Relaxed structures: V2STe2

Biaxial strain was applied to V2STe2 in the (0001) plane. Positive strain is tensile. Indices refer to the conventional cell of the ordered crystal (P-6m2). The atoms and the rest of the lattice relaxed, so that the only stress is the imposed one.

V2STe2 (P3m1), -1.2% biaxial strain in the (0001) plane, spin-polarized, relaxed in PBE:
{"group": "P-6m2", "cell": {"a": 3.772, "c": 8.881}, "sites": [["S", "1a", 0, 0, 0], ["Te", "2h", "1/3", "2/3", 0.3163], ["V", "1c", "1/3", "2/3", 0], ["V", "1f", "2/3", "1/3", 0.5]]}

V2STe2 (P3m1), -2.4% biaxial strain in the (0001) plane, spin-polarized, relaxed in PBE:
{"group": "P3m1", "cell": {"a": 3.726, "c": 8.91}, "sites": [["S", "1a", 0, 0, 0.5001], ["Te", "1c", "2/3", "1/3", 0.1847], ["Te", "1c", "2/3", "1/3", 0.8153], ["V", "1b", "1/3", "2/3", 0], ["V", "1c", "2/3", "1/3", 0.4999]]}

V2STe2 (P3m1), -3.6% biaxial strain in the (0001) plane, spin-polarized, relaxed in PBE:
{"group": "P3m1", "cell": {"a": 3.68, "c": 8.94}, "sites": [["S", "1a", 0, 0, 0.5001], ["Te", "1c", "2/3", "1/3", 0.1858], ["Te", "1c", "2/3", "1/3", 0.8142], ["V", "1b", "1/3", "2/3", 0], ["V", "1c", "2/3", "1/3", 0.4999]]}

V2STe2 (P3m1), -3.6% biaxial strain in the (0001) plane, other dimensions held, spin-polarized, relaxed in PBE:
{"group": "P3m1", "cell": {"a": 3.68, "c": 8.856}, "sites": [["S", "1a", 0, 0, 0.5001], ["Te", "1c", "2/3", "1/3", 0.1863], ["Te", "1c", "2/3", "1/3", 0.8136], ["V", "1b", "1/3", "2/3", 0], ["V", "1c", "2/3", "1/3", 0.4999]]}
